Relaxed crystal structures

Ba3Hg2 (P4/mbm), relaxed in r2SCAN:
{"group": "P4/mbm", "cell": {"a": 9.409, "c": 4.729}, "sites": [["Ba", "2a", 0, 0, 0], ["Ba", "4h", 0.1524, 0.6524, 0.5], ["Hg", "4g", 0.3623, 0.8623, 0]]}

Ba2SrHg2 (P4/mbm), relaxed in r2SCAN:
{"group": "P4/mbm", "cell": {"a": 9.507, "c": 4.486}, "sites": [["Sr", "2a", 0, 0, 0], ["Ba", "4h", 0.1511, 0.6511, 0.5], ["Hg", "4g", 0.3553, 0.8553, 0]]}

Ra3Hg2 (P4/mbm), relaxed in r2SCAN:
{"group": "P4/mbm", "cell": {"a": 9.81, "c": 4.759}, "sites": [["Ra", "2a", 0, 0, 0], ["Ra", "4h", 0.1532, 0.6532, 0.5], ["Hg", "4g", 0.3602, 0.8602, 0]]}

Ba3Pt2 (P4/mbm), relaxed in r2SCAN:
{"group": "P4/mbm", "cell": {"a": 8.354, "c": 4.703}, "sites": [["Ba", "2a", 0, 0, 0], ["Ba", "4h", 0.1617, 0.6617, 0.5], ["Pt", "4g", 0.3783, 0.8783, 0]]}

Ra3Au2 (R-3m), relaxed in r2SCAN:
{"group": "R-3m", "cell": {"a": 4.843, "c": 35.371}, "sites": [["Ra", "3a", 0, 0, 0], ["Ra", "6c", 0, 0, 0.225], ["Au", "6c", 0, 0, 0.3901]]}
